Relaxed surfaces of Fe3Rh2Ir3 (P4/mmm)

Miller indices refer to the conventional cell with roughly a = 2.7 Å, c = 14.1 Å. A slab's termination, or an adsorbate's site, needn't be the most stable one. Unless it was free, the lattice is the bulk crystal's, which may come from another functional.

A (104) slab (30 Fe, 30 Ir and 20 Rh atoms), relaxed in r2SCAN:
80
Lattice="2.746 0 0 0 35.7453 0 0 0 23.3639" pbc="T T F"
Fe 1.373 7.418 6.962
Fe 1.373 25.291 6.962
Fe 0 5.256 7.112
Fe 0 23.129 7.112
Fe 1.373 3.086 7.235
Rh 0 9.6 7.2
Fe 1.373 20.958 7.235
Rh 0 27.473 7.2
Ir 1.373 11.898 7.421
Ir 1.373 29.77 7.421
Rh 0 0.922 7.611
Ir 0 14.163 7.633
Rh 0 18.795 7.611
Ir 0 32.036 7.633
Ir 1.373 16.437 7.751
Ir 1.373 34.31 7.751
Fe 1.373 5.526 9.114
Rh 0 7.682 9.107
Fe 1.373 23.398 9.114
Rh 0 25.555 9.107
Fe 0 3.428 9.269
Fe 0 21.301 9.269
Ir 1.373 10.064 9.415
Ir 1.373 27.937 9.415
Fe 1.373 1.38 9.633
Fe 1.373 19.253 9.633
Ir 0 12.398 9.665
Ir 0 30.271 9.665
Ir 1.373 14.729 9.841
Ir 1.373 32.602 9.841
Rh 0 17.129 9.967
Rh 0 35.002 9.967
Fe 1.373 3.73 11.311
Rh 0 5.907 11.255
Fe 1.373 21.603 11.311
Rh 0 23.78 11.255
Ir 1.373 8.296 11.463
Ir 1.373 26.168 11.463
Fe 0 1.688 11.682
Ir 0 10.624 11.682
Fe 0 19.56 11.682
Ir 0 28.497 11.682
Ir 1.373 12.952 11.901
Ir 1.373 30.825 11.901
Rh 0 15.34 12.108
Fe 1.373 17.518 12.053
Rh 0 33.213 12.108
Fe 1.373 35.39 12.053
Rh 0 4.119 13.397
Rh 0 21.991 13.397
Ir 1.373 6.519 13.523
Ir 1.373 24.392 13.523
Fe 1.373 1.995 13.731
Ir 0 8.85 13.699
Fe 1.373 19.868 13.731
Ir 0 26.722 13.699
Ir 1.373 11.184 13.949
Ir 1.373 29.056 13.949
Fe 0 17.82 14.095
Fe 0 35.693 14.095
Fe 1.373 15.722 14.25
Fe 1.373 33.595 14.25
Rh 0 13.566 14.257
Rh 0 31.439 14.257
Ir 1.373 4.811 15.613
Ir 1.373 22.683 15.613
Ir 0 7.085 15.731
Ir 0 24.958 15.731
Rh 0 2.453 15.753
Rh 0 20.326 15.753
Ir 1.373 9.35 15.943
Ir 1.373 27.223 15.943
Fe 1.373 0.29 16.129
Fe 1.373 18.162 16.129
Rh 0 11.648 16.164
Rh 0 29.52 16.164
Fe 0 15.992 16.252
Fe 0 33.864 16.252
Fe 1.373 13.83 16.402
Fe 1.373 31.703 16.402

A (103) slab (30 Fe, 30 Ir and 20 Rh atoms), relaxed in r2SCAN:
80
Lattice="2.746 0 0 0 32.6587 0 0 0 26.1948" pbc="T T F"
Fe 0 12.268 7.091
Fe 1.373 10.208 7.448
Fe 1.373 26.418 7.44
Rh 0 24.276 7.885
Rh 0 8.087 8.02
Ir 1.373 21.952 8.272
Ir 1.373 5.747 8.396
Ir 0 19.692 8.518
Ir 0 3.477 8.591
Ir 1.373 1.204 8.706
Ir 1.373 17.423 8.687
Rh 0 15.108 8.812
Fe 1.373 29.344 8.798
Rh 0 31.55 8.794
Fe 1.373 12.93 8.967
Fe 0 27.272 9.258
Fe 0 10.85 9.433
Fe 1.373 25.169 9.797
Fe 1.373 8.847 9.956
Rh 0 23.046 10.304
Rh 0 6.754 10.477
Ir 1.373 20.621 10.602
Ir 1.373 4.346 10.7
Ir 0 18.296 10.817
Ir 0 2.02 10.859
Ir 1.373 15.949 10.935
Rh 0 29.92 10.925
Ir 1.373 32.328 10.927
Rh 0 13.565 11.06
Fe 1.373 27.811 11.269
Fe 1.373 11.445 11.41
Fe 0 25.774 11.745
Fe 0 9.423 11.939
Fe 1.373 23.742 12.306
Fe 1.373 7.414 12.483
Rh 0 21.607 12.731
Rh 0 5.275 12.863
Ir 1.373 19.209 12.93
Ir 1.373 2.884 12.996
Ir 0 0.545 13.096
Ir 0 16.874 13.097
Ir 1.373 30.865 13.196
Ir 1.373 14.54 13.263
Rh 0 28.474 13.33
Rh 0 12.142 13.462
Fe 1.373 26.335 13.71
Fe 1.373 10.006 13.887
Fe 0 24.326 14.254
Fe 0 7.975 14.448
Fe 1.373 22.304 14.783
Fe 1.373 5.937 14.924
Rh 0 20.184 15.134
Ir 1.373 1.421 15.266
Rh 0 3.829 15.268
Ir 1.373 17.8 15.259
Ir 0 31.729 15.334
Ir 0 15.453 15.377
Ir 1.373 29.403 15.493
Ir 1.373 13.128 15.591
Rh 0 26.995 15.716
Rh 0 10.703 15.889
Fe 1.373 24.902 16.237
Fe 1.373 8.58 16.396
Fe 0 22.899 16.76
Fe 0 6.477 16.935
Fe 1.373 20.819 17.226
Rh 0 2.199 17.399
Fe 1.373 4.405 17.395
Rh 0 18.64 17.382
Ir 1.373 16.326 17.506
Ir 1.373 32.545 17.487
Ir 0 30.272 17.602
Ir 0 14.056 17.676
Ir 1.373 28.002 17.797
Ir 1.373 11.796 17.921
Rh 0 25.662 18.172
Rh 0 9.472 18.308
Fe 1.373 23.541 18.746
Fe 1.373 7.331 18.753
Fe 0 21.482 19.102

A (001) slab (6 Fe, 6 Ir and 4 Rh atoms, net moment 0.1 μB), relaxed in r2SCAN with the first 10 atoms held:
16
Lattice="2.746 0 0 0 2.746 0 0 0 40.8686" pbc="T T F"
Rh 0 0 11.966
Ir 1.373 1.373 13.899
Ir 0 0 15.783
Ir 1.373 1.373 17.666
Rh 0 0 19.6
Fe 1.373 1.373 21.269
Fe 0 0 22.832
Fe 1.373 1.373 24.396
Rh 0 0 26.065
Ir 1.373 1.373 27.998
Fe 1.373 1.373 7.241
Fe 0 0 8.744
Fe 1.373 1.373 10.296
Ir 0 0 29.877
Ir 1.373 1.373 31.795
Rh 0 0 33.581
